Relaxed structures: P3121 BeF2(10-10) on P3121 GeO2(10-11)

3 cells of BeF2(10-10) on 2 of GeO2(10-11), with [0001] along [1-210]; the film is strained by +2.3% and −3.3% in the plane and +0.7% along its normal. The learned potential PET-MAD placed the film on the substrate, for up to three pairs of terminations. DFT then relaxed up to 6 Å on each side of the interface, with the rest of the substrate held and the rest of the film rigid, and the same atoms of each slab alone.

The interface (45 Be, 90 F, 36 Ge and 72 O atoms), relaxed in r2SCAN+rVV10:
243
Lattice="4.9275 0 0 0 14.1621 0 0 0 53.76" pbc="T T F"
O 1.524 1.927 7.074
O 3.988 9.008 7.074
O 4.482 4.033 7.783
O 2.019 11.114 7.783
Ge 0.605 2.662 8.224
Ge 3.069 9.743 8.224
O 2.32 5.785 8.369
O 4.783 12.866 8.369
Ge 3.925 5.257 8.821
Ge 1.462 12.338 8.821
O 4.749 6.808 8.919
O 2.285 13.889 8.919
O 4.391 1.62 9.23
Ge 1.492 7.062 9.173
O 1.927 8.701 9.23
Ge 3.956 14.143 9.173
O 1.402 3.348 9.71
O 3.866 10.428 9.71
O 3.895 4.797 10.531
O 1.431 11.878 10.531
O 1.803 6.716 11.127
O 4.267 13.797 11.127
Ge 1.156 2.746 11.303
Ge 3.62 9.827 11.303
O 2.004 1.218 11.602
O 4.468 8.299 11.602
Ge 2.807 5.279 11.765
Ge 0.343 12.361 11.765
O 4.503 2.464 11.989
O 2.039 9.545 11.989
Ge 3.618 1 12.191
Ge 1.154 8.081 12.191
O 1.726 4.053 12.335
O 4.19 11.134 12.335
O 3.76 5.784 13.122
O 1.296 12.865 13.122
O 3.76 0.464 13.833
O 1.296 7.545 13.833
O 1.726 2.195 14.62
O 4.19 9.276 14.62
Ge 3.564 5.299 14.795
Ge 1.1 12.38 14.795
O 4.369 3.769 15.084
O 1.905 10.85 15.084
Ge 2.727 0.869 15.18
Ge 0.264 7.95 15.18
O 1.905 5.05 15.276
O 4.369 12.131 15.276
Ge 1.1 3.521 15.565
Ge 3.564 10.602 15.565
O 4.19 6.625 15.74
O 1.726 13.706 15.74
O 3.76 1.275 16.527
O 1.296 8.356 16.527
O 1.296 3.035 17.238
O 3.76 10.116 17.238
O 4.19 4.766 18.025
O 1.726 11.847 18.025
Ge 3.564 0.789 18.2
Ge 1.1 7.871 18.2
O 1.905 6.341 18.49
O 4.369 13.422 18.49
Ge 0.264 3.441 18.585
Ge 2.727 10.522 18.585
O 1.905 0.541 18.681
O 4.369 7.622 18.681
Ge 3.564 6.092 18.971
Ge 1.1 13.173 18.971
O 4.19 2.115 19.146
O 1.726 9.196 19.146
O 1.296 3.846 19.933
O 3.76 10.927 19.933
O 3.76 5.607 20.644
O 1.296 12.688 20.644
O 1.764 7.286 21.309
O 4.194 0.234 21.614
Ge 1.148 3.289 21.582
Ge 3.583 10.403 21.587
O 2.016 1.775 21.727
O 4.392 8.874 21.767
Ge 2.748 6.002 22.008
Ge 0.286 13.057 22.014
O 4.425 3.071 22.101
O 1.929 10.155 22.073
Ge 1.116 8.6 22.242
Ge 3.572 1.602 22.502
O 1.749 4.638 22.523
O 4.228 11.713 22.564
O 3.732 6.407 23.374
O 1.293 13.488 23.392
O 1.302 8.018 23.856
O 3.679 1.26 24.25
O 1.399 2.573 24.201
O 4.343 9.804 24.688
O 4.234 4.264 24.984
Ge 1.146 12.977 25.037
Ge 1.014 4.056 25.072
O 1.739 5.632 25.14
Ge 3.487 5.892 25.084
Ge 0.411 8.427 25.288
O 2.01 11.491 25.308
Ge 2.466 1.799 25.422
Ge 3.656 11.068 25.603
O 4.488 12.605 25.672
O 4.223 7.237 25.899
O 1.74 0.18 26.005
O 1.584 8.829 26.421
O 1.82 3.222 26.502
F 3.514 1.35 26.962
F 3.394 5.23 27.144
F 3.591 10.387 27.244
Be 2.451 0.278 27.526
Be 2.332 4.31 27.689
Be 2.175 9.31 27.69
F 1.179 5.237 28.247
F 3.075 13.278 28.303
F 1.358 0.901 28.375
F 1.399 10.419 28.409
F 2.806 8.326 28.677
F 2.833 3.467 28.882
F 0.168 7.457 29.233
F 0.179 12.265 29.398
F 0.218 2.842 29.474
Be 0.64 5.992 29.489
Be 0.675 1.396 29.665
Be 3.928 8.344 29.735
Be 0.606 10.789 29.652
Be 3.911 13.188 29.666
Be 3.945 3.709 29.914
F 4.354 9.837 29.894
F 4.389 0.467 29.968
F 4.35 5.182 30.022
F 1.678 6.069 30.66
F 1.708 1.344 30.792
F 1.525 10.698 30.877
F 3.166 12.594 30.88
F 3.407 7.847 31.099
F 3.435 3.205 31.273
Be 2.254 7.026 31.738
Be 2.269 2.359 31.808
Be 2.196 11.745 31.766
F 1.16 3.321 32.275
F 1.177 8.016 32.273
F 1.145 12.757 32.278
F 2.811 1.523 32.958
F 2.811 6.243 32.958
F 2.811 10.964 32.958
F 0.148 0.593 33.426
F 0.148 5.314 33.426
F 0.148 10.034 33.426
Be 0.674 3.879 33.626
Be 0.674 8.6 33.626
Be 0.674 13.32 33.626
Be 3.968 1.517 33.985
Be 3.968 6.237 33.985
Be 3.968 10.958 33.985
F 4.489 2.956 34.178
F 4.489 7.676 34.178
F 4.489 12.397 34.178
F 1.829 3.881 34.658
F 1.829 8.602 34.658
F 1.829 13.323 34.658
F 3.474 0.958 35.332
F 3.474 5.679 35.332
F 3.474 10.399 35.332
Be 2.324 0.048 35.817
Be 2.324 4.768 35.817
Be 2.324 9.489 35.817
F 1.183 0.971 36.3
F 1.183 5.692 36.3
F 1.183 10.413 36.3
F 2.811 3.883 36.98
F 2.811 8.604 36.98
F 2.811 13.324 36.98
F 0.148 2.953 37.449
F 0.148 7.674 37.449
F 0.148 12.395 37.449
Be 0.674 1.519 37.648
Be 0.674 6.239 37.648
Be 0.674 10.96 37.648
Be 3.968 3.877 38.007
Be 3.968 8.598 38.007
Be 3.968 13.319 38.007
F 4.489 0.595 38.2
F 4.489 5.316 38.2
F 4.489 10.037 38.2
F 1.829 1.521 38.68
F 1.829 6.242 38.68
F 1.829 10.962 38.68
F 3.474 3.318 39.355
F 3.474 8.039 39.355
F 3.474 12.759 39.355
Be 2.324 2.408 39.839
Be 2.324 7.128 39.839
Be 2.324 11.849 39.839
F 1.183 3.332 40.322
F 1.183 8.052 40.322
F 1.183 12.773 40.322
F 2.811 1.523 41.002
F 2.811 6.243 41.002
F 2.811 10.964 41.002
F 0.148 0.593 41.471
F 0.148 5.314 41.471
F 0.148 10.034 41.471
Be 0.701 3.882 41.672
Be 0.701 8.602 41.672
Be 0.701 13.323 41.672
Be 3.964 1.524 42.03
Be 3.964 6.245 42.03
Be 3.964 10.965 42.03
F 4.53 2.948 42.246
F 4.53 7.669 42.246
F 4.53 12.39 42.246
F 1.893 3.862 42.667
F 1.893 8.583 42.667
F 1.893 13.303 42.667
F 3.399 1.03 43.379
F 3.399 5.751 43.379
F 3.399 10.471 43.379
Be 2.362 0.002 43.864
Be 2.362 4.723 43.864
Be 2.362 9.443 43.864
F 1.112 0.616 44.488
F 1.112 5.336 44.488
F 1.112 10.057 44.488
F 3.05 3.808 44.929
F 3.05 8.529 44.929
F 3.05 13.25 44.929
F 4.733 2.2 45.865
Be 4.157 3.541 45.881
F 4.733 6.921 45.865
Be 4.157 8.261 45.881
F 4.733 11.642 45.865
Be 4.157 12.982 45.881
Be 0.885 1.065 46.003
Be 0.885 5.785 46.003
Be 0.885 10.506 46.003
F 4.925 4.58 46.599
F 4.925 9.3 46.599
F 4.925 14.021 46.599
F 2.118 1.418 46.663
F 2.118 6.138 46.663
F 2.118 10.859 46.663

The strained slab of P3121 BeF2(10-10) alone (45 Be and 90 F atoms), relaxed in r2SCAN+rVV10:
135
Lattice="4.9275 0 0 0 14.1621 0 0 0 33.6" pbc="T T F"
F 3.175 9.624 6.882
F 3.598 0.586 7.253
F 3.706 5.63 7.489
Be 2.389 9.469 8.019
Be 2.581 0.197 8.128
Be 2.645 5.067 8.205
F 1.343 0.978 8.479
F 1.331 5.73 8.494
F 1.264 10.377 8.474
F 2.828 3.844 9.105
F 2.781 13.226 9.138
F 2.751 8.523 9.166
F 0.175 2.897 9.615
F 0.133 7.632 9.624
F 0.161 12.332 9.61
Be 0.7 1.466 9.791
Be 0.681 6.21 9.803
Be 0.693 10.902 9.807
Be 3.989 3.807 10.143
Be 3.971 13.236 10.142
Be 3.945 8.539 10.157
F 4.478 0.532 10.251
F 4.501 5.256 10.316
F 4.464 9.99 10.287
F 1.784 1.464 10.908
F 1.797 6.223 10.897
F 1.796 10.919 10.898
F 3.459 3.271 11.488
F 3.465 8.022 11.528
F 3.471 12.723 11.507
Be 2.305 2.392 12.026
Be 2.309 7.126 12.034
Be 2.31 11.838 12.028
F 1.18 3.332 12.521
F 1.176 8.056 12.522
F 1.183 12.776 12.52
F 2.814 1.535 13.202
F 2.814 6.255 13.202
F 2.814 10.976 13.202
F 0.152 0.605 13.671
F 0.152 5.326 13.671
F 0.152 10.047 13.671
Be 0.678 3.891 13.87
Be 0.678 8.612 13.87
Be 0.678 13.332 13.87
Be 3.971 1.529 14.229
Be 3.971 6.25 14.229
Be 3.971 10.97 14.229
F 4.493 2.968 14.422
F 4.493 7.689 14.422
F 4.493 12.409 14.422
F 1.832 3.894 14.902
F 1.832 8.614 14.902
F 1.832 13.335 14.902
F 3.478 0.97 15.577
F 3.478 5.691 15.577
F 3.478 10.411 15.577
Be 2.327 0.06 16.061
Be 2.327 4.78 16.061
Be 2.327 9.501 16.061
F 1.186 0.984 16.544
F 1.186 5.704 16.544
F 1.186 10.425 16.544
F 2.814 3.895 17.224
F 2.814 8.616 17.224
F 2.814 13.336 17.224
F 0.152 2.966 17.693
F 0.152 7.686 17.693
F 0.152 12.407 17.693
Be 0.678 1.531 17.892
Be 0.678 6.251 17.892
Be 0.678 10.972 17.892
Be 3.971 3.889 18.251
Be 3.971 8.61 18.251
Be 3.971 13.331 18.251
F 4.493 0.608 18.444
F 4.493 5.328 18.444
F 4.493 10.049 18.444
F 1.832 1.533 18.924
F 1.832 6.254 18.924
F 1.832 10.975 18.924
F 3.478 3.33 19.599
F 3.478 8.051 19.599
F 3.478 12.772 19.599
Be 2.327 2.42 20.083
Be 2.327 7.141 20.083
Be 2.327 11.861 20.083
F 1.186 3.344 20.566
F 1.186 8.065 20.566
F 1.186 12.785 20.566
F 2.814 1.535 21.246
F 2.814 6.255 21.246
F 2.814 10.976 21.246
F 0.152 0.605 21.715
F 0.152 5.326 21.715
F 0.152 10.047 21.715
Be 0.704 3.894 21.916
Be 0.704 8.614 21.916
Be 0.704 13.335 21.916
Be 3.967 1.536 22.274
Be 3.967 6.257 22.274
Be 3.967 10.978 22.274
F 4.533 2.96 22.49
F 4.533 7.681 22.49
F 4.533 12.402 22.49
F 1.896 3.874 22.911
F 1.896 8.595 22.911
F 1.896 13.316 22.911
F 3.402 1.042 23.623
F 3.402 5.763 23.623
F 3.402 10.484 23.623
Be 2.365 0.014 24.108
Be 2.365 4.735 24.108
Be 2.365 9.456 24.108
F 1.115 0.628 24.732
F 1.115 5.348 24.732
F 1.115 10.069 24.732
F 3.053 3.82 25.174
F 3.053 8.541 25.174
F 3.053 13.262 25.174
F 4.736 2.212 26.109
Be 4.16 3.553 26.125
F 4.736 6.933 26.109
Be 4.16 8.273 26.125
F 4.736 11.654 26.109
Be 4.16 12.994 26.125
Be 0.888 1.077 26.247
Be 0.888 5.798 26.247
Be 0.888 10.518 26.247
F 0.001 4.592 26.843
F 0.001 9.313 26.843
F 0.001 14.033 26.843
F 2.121 1.43 26.907
F 2.121 6.151 26.907
F 2.121 10.871 26.907

The interface (45 Be, 90 F, 36 Ge and 72 O atoms), relaxed in r2SCAN+rVV10:
243
Lattice="4.9275 0 0 0 14.1621 0 0 0 53.76" pbc="T T F"
O 1.524 1.927 6.666
O 3.988 9.008 6.666
O 4.482 4.033 7.375
O 2.019 11.114 7.375
Ge 0.605 2.662 7.817
Ge 3.069 9.743 7.817
O 2.32 5.785 7.962
O 4.783 12.866 7.962
Ge 3.925 5.257 8.413
Ge 1.462 12.338 8.413
O 4.749 6.808 8.511
O 2.285 13.889 8.511
O 4.391 1.62 8.822
Ge 1.492 7.062 8.765
O 1.927 8.701 8.822
Ge 3.956 14.143 8.765
O 1.402 3.348 9.302
O 3.866 10.428 9.302
O 3.895 4.797 10.123
O 1.431 11.878 10.123
O 1.803 6.716 10.719
O 4.267 13.797 10.719
Ge 1.156 2.746 10.895
Ge 3.62 9.827 10.895
O 2.004 1.218 11.195
O 4.468 8.299 11.195
Ge 2.807 5.279 11.357
Ge 0.343 12.361 11.357
O 4.503 2.464 11.582
O 2.039 9.545 11.582
Ge 3.618 1 11.784
Ge 1.154 8.081 11.784
O 1.726 4.053 11.927
O 4.19 11.134 11.927
O 3.76 5.784 12.714
O 1.296 12.865 12.714
O 3.76 0.464 13.425
O 1.296 7.545 13.425
O 1.726 2.195 14.212
O 4.19 9.276 14.212
Ge 3.564 5.299 14.387
Ge 1.1 12.38 14.387
O 4.369 3.769 14.677
O 1.905 10.85 14.677
Ge 2.727 0.869 14.772
Ge 0.264 7.95 14.772
O 1.905 5.05 14.868
O 4.369 12.131 14.868
Ge 1.1 3.521 15.158
Ge 3.564 10.602 15.158
O 4.19 6.625 15.333
O 1.726 13.706 15.333
O 3.76 1.275 16.119
O 1.296 8.356 16.119
O 1.296 3.035 16.831
O 3.76 10.116 16.831
O 4.19 4.766 17.618
O 1.726 11.847 17.618
Ge 3.564 0.789 17.792
Ge 1.1 7.871 17.792
O 1.905 6.341 18.082
O 4.369 13.422 18.082
Ge 0.264 3.441 18.178
Ge 2.727 10.522 18.178
O 1.905 0.541 18.274
O 4.369 7.622 18.274
Ge 3.564 6.092 18.563
Ge 1.1 13.173 18.563
O 4.19 2.115 18.738
O 1.726 9.196 18.738
O 1.296 3.846 19.525
O 3.76 10.927 19.525
O 3.76 5.607 20.236
O 1.296 12.688 20.236
O 4.25 0.318 21.011
Ge 1.156 3.345 21.201
Ge 3.562 10.45 21.204
O 1.758 7.352 21.305
O 1.979 1.84 21.522
O 4.388 8.925 21.499
Ge 2.803 6 21.638
O 1.887 10.219 21.619
Ge 0.255 13.106 21.557
O 4.45 3.113 21.773
Ge 3.625 1.58 22.04
Ge 1.092 8.752 22.103
O 4.149 11.816 22.094
O 1.817 4.651 22.169
O 3.975 6.339 22.9
O 1.284 13.414 22.921
O 3.869 0.99 23.663
O 1.119 8.545 23.862
O 3.607 10.035 24.038
O 2.036 2.681 24.548
Ge 3.831 5.941 24.587
Ge 0.92 12.991 24.575
Ge 4.657 8.925 24.864
O 2.155 5.632 24.971
O 1.615 11.429 24.992
O 4.168 12.742 25.013
Ge 2.947 1.23 25.149
O 4.638 4.446 25.055
Ge 1.402 4.1 25.226
Ge 3.32 11.255 25.395
O 1.644 0.117 25.471
O 4.247 7.352 25.512
O 4.354 9.992 26.333
O 3.93 1.394 26.51
F 1.729 3.808 26.975
F 2.786 11.979 27.179
F 1.159 8.659 27.519
F 0.52 13.486 27.636
Be 4.612 0.716 27.742
F 2.928 6.519 27.684
Be 0.039 9.79 27.812
F 4.454 4.158 27.943
Be 1.517 12.379 28.102
F 0.506 6.395 28.216
Be 1.697 7.364 28.237
F 0.709 1.838 28.29
Be 0.836 3.341 28.264
Be 4.095 5.666 28.323
F 0.742 11.047 28.312
F 3.852 9.434 28.866
F 3.687 0.439 29.015
F 1.707 3.829 29.462
F 2.044 12.784 29.492
F 3.664 5.464 29.75
F 2.051 7.851 29.657
Be 3.174 8.814 30.148
Be 3.14 13.676 30.115
Be 2.962 4.225 30.325
F 3.954 3.067 30.626
F 4.202 12.703 30.709
F 4.281 7.965 30.771
F 2.53 0.306 31.328
F 2.537 9.719 31.257
F 2.547 4.809 31.65
F 0.251 1.189 31.824
F 0.285 10.664 31.843
F 0.297 5.948 31.887
Be 4.563 2.59 31.99
Be 4.705 7.377 32.119
Be 4.664 12.105 32.052
Be 1.389 0.283 32.384
Be 1.411 9.736 32.372
Be 1.297 4.955 32.489
F 0.706 3.546 32.555
F 0.895 8.302 32.65
F 0.864 13.011 32.609
F 3.501 2.619 33.096
F 3.501 7.339 33.096
F 3.501 12.06 33.096
F 1.856 0.821 33.77
F 1.856 5.542 33.77
F 1.856 10.263 33.77
Be 3.006 1.732 34.254
Be 3.006 6.452 34.254
Be 3.006 11.173 34.254
F 4.148 0.808 34.738
F 4.148 5.529 34.738
F 4.148 10.249 34.738
F 2.519 2.617 35.418
F 2.519 7.338 35.418
F 2.519 12.058 35.418
F 0.254 3.547 35.886
F 0.254 8.267 35.886
F 0.254 12.988 35.886
Be 4.656 0.261 36.086
Be 4.656 4.981 36.086
Be 4.656 9.702 36.086
Be 1.362 2.623 36.445
Be 1.362 7.343 36.445
Be 1.362 12.064 36.445
F 0.841 1.184 36.638
F 0.841 5.904 36.638
F 0.841 10.625 36.638
F 3.501 0.258 37.118
F 3.501 4.979 37.118
F 3.501 9.7 37.118
F 1.856 3.182 37.792
F 1.856 7.902 37.792
F 1.856 12.623 37.792
Be 3.006 4.092 38.277
Be 3.006 8.813 38.277
Be 3.006 13.533 38.277
F 4.148 3.168 38.76
F 4.148 7.889 38.76
F 4.148 12.61 38.76
F 2.519 0.257 39.44
F 2.519 4.977 39.44
F 2.519 9.698 39.44
F 0.254 1.186 39.909
F 0.254 5.907 39.909
F 0.254 10.628 39.909
Be 4.656 2.621 40.108
Be 4.656 7.342 40.108
Be 4.656 12.062 40.108
Be 1.362 0.262 40.467
Be 1.362 4.983 40.467
Be 1.362 9.704 40.467
F 0.841 3.544 40.66
F 0.841 8.265 40.66
F 0.841 12.986 40.66
F 3.501 2.619 41.14
F 3.501 7.339 41.14
F 3.501 12.06 41.14
F 1.867 0.81 41.82
F 1.867 5.53 41.82
F 1.867 10.251 41.82
Be 2.991 1.751 42.305
Be 2.991 6.472 42.305
Be 2.991 11.193 42.305
F 4.146 0.87 42.846
F 4.146 5.59 42.846
F 4.146 10.311 42.846
F 2.467 2.674 43.428
F 2.467 7.394 43.428
F 2.467 12.115 43.428
F 0.249 3.628 44.075
F 0.249 8.349 44.075
F 0.249 13.069 44.075
Be 4.66 0.357 44.202
Be 4.66 5.077 44.202
Be 4.66 9.798 44.202
Be 1.382 2.683 44.539
Be 1.382 7.404 44.539
Be 1.382 12.124 44.539
F 0.836 1.266 44.743
F 0.836 5.987 44.743
F 0.836 10.708 44.743
F 3.478 0.341 45.218
F 3.478 5.061 45.218
F 3.478 9.782 45.218
F 2.035 3.144 45.861
F 2.035 7.864 45.861
F 2.035 12.585 45.861
Be 3.286 3.905 46.194
Be 3.286 8.625 46.194
Be 3.286 13.346 46.194
F 4.299 3.503 47.076
F 4.299 8.224 47.076
F 4.299 12.945 47.076

The strained slab of P3121 BeF2(10-10) alone (45 Be and 90 F atoms), relaxed in r2SCAN+rVV10:
135
Lattice="4.9275 0 0 0 14.1621 0 0 0 33.6" pbc="T T F"
F 2.335 3.617 6.862
F 4.902 4.594 7.114
F 2.843 12.385 7.073
F 2.839 6.704 7.206
F 0.686 13.844 7.219
F 1.181 8.972 7.282
Be 1.112 3.609 7.625
F 0.346 2.165 7.713
Be 4.104 5.76 7.721
Be 1.601 12.641 7.752
Be 4.862 0.775 7.875
Be 1.673 7.497 7.86
Be 0.245 9.97 7.89
F 0.617 11.38 7.859
F 0.318 6.82 7.951
F 3.944 9.613 8.681
F 3.801 0.441 8.872
F 3.621 5.283 9.086
F 1.525 3.842 9.194
F 2.112 7.95 9.289
F 1.812 13.067 9.275
Be 2.857 4.224 9.881
Be 3.209 8.842 9.883
Be 3.073 13.665 9.904
F 3.812 3.049 10.318
F 4.047 12.564 10.377
F 4.3 7.978 10.472
F 2.548 9.733 10.979
F 2.607 0.337 11.123
F 2.563 4.975 11.204
F 0.283 1.24 11.462
F 0.292 10.653 11.525
Be 4.535 2.639 11.629
F 0.288 5.958 11.561
Be 4.636 12.084 11.72
Be 4.71 7.366 11.816
Be 1.377 0.326 12.073
F 0.728 3.583 12.143
Be 1.346 4.989 12.112
Be 1.41 9.723 12.079
F 0.82 13.045 12.201
F 0.902 8.294 12.351
F 3.506 2.612 12.786
F 3.506 7.332 12.786
F 3.506 12.053 12.786
F 1.86 0.815 13.46
F 1.86 5.535 13.46
F 1.86 10.256 13.46
Be 3.011 1.725 13.944
Be 3.011 6.446 13.944
Be 3.011 11.166 13.944
F 4.152 0.801 14.428
F 4.152 5.522 14.428
F 4.152 10.242 14.428
F 2.524 2.61 15.108
F 2.524 7.331 15.108
F 2.524 12.052 15.108
F 0.259 3.54 15.576
F 0.259 8.26 15.576
F 0.259 12.981 15.576
Be 4.66 0.254 15.776
Be 4.66 4.975 15.776
Be 4.66 9.695 15.776
Be 1.367 2.616 16.135
Be 1.367 7.337 16.135
Be 1.367 12.057 16.135
F 0.845 1.177 16.328
F 0.845 5.898 16.328
F 0.845 10.618 16.328
F 3.506 0.251 16.808
F 3.506 4.972 16.808
F 3.506 9.693 16.808
F 1.86 3.175 17.483
F 1.86 7.896 17.483
F 1.86 12.616 17.483
Be 3.011 4.085 17.967
Be 3.011 8.806 17.967
Be 3.011 13.527 17.967
F 4.152 3.161 18.45
F 4.152 7.882 18.45
F 4.152 12.603 18.45
F 2.524 0.25 19.13
F 2.524 4.971 19.13
F 2.524 9.691 19.13
F 0.259 1.179 19.599
F 0.259 5.9 19.599
F 0.259 10.621 19.599
Be 4.66 2.614 19.798
Be 4.66 7.335 19.798
Be 4.66 12.056 19.798
Be 1.367 0.256 20.157
Be 1.367 4.976 20.157
Be 1.367 9.697 20.157
F 0.845 3.537 20.35
F 0.845 8.258 20.35
F 0.845 12.979 20.35
F 3.506 2.612 20.83
F 3.506 7.332 20.83
F 3.506 12.053 20.83
F 1.871 0.803 21.51
F 1.871 5.523 21.51
F 1.871 10.244 21.51
Be 2.995 1.745 21.995
Be 2.995 6.465 21.995
Be 2.995 11.186 21.995
F 4.15 0.863 22.537
F 4.15 5.584 22.537
F 4.15 10.304 22.537
F 2.471 2.667 23.118
F 2.471 7.388 23.118
F 2.471 12.108 23.118
F 0.254 3.621 23.765
F 0.254 8.342 23.765
F 0.254 13.063 23.765
Be 4.664 0.35 23.892
Be 4.664 5.07 23.892
Be 4.664 9.791 23.892
Be 1.386 2.676 24.229
Be 1.386 7.397 24.229
Be 1.386 12.118 24.229
F 0.841 1.259 24.433
F 0.841 5.98 24.433
F 0.841 10.701 24.433
F 3.482 0.334 24.908
F 3.482 5.054 24.908
F 3.482 9.775 24.908
F 2.04 3.137 25.551
F 2.04 7.857 25.551
F 2.04 12.578 25.551
Be 3.291 3.898 25.884
Be 3.291 8.618 25.884
Be 3.291 13.339 25.884
F 4.303 3.497 26.766
F 4.303 8.217 26.766
F 4.303 12.938 26.766
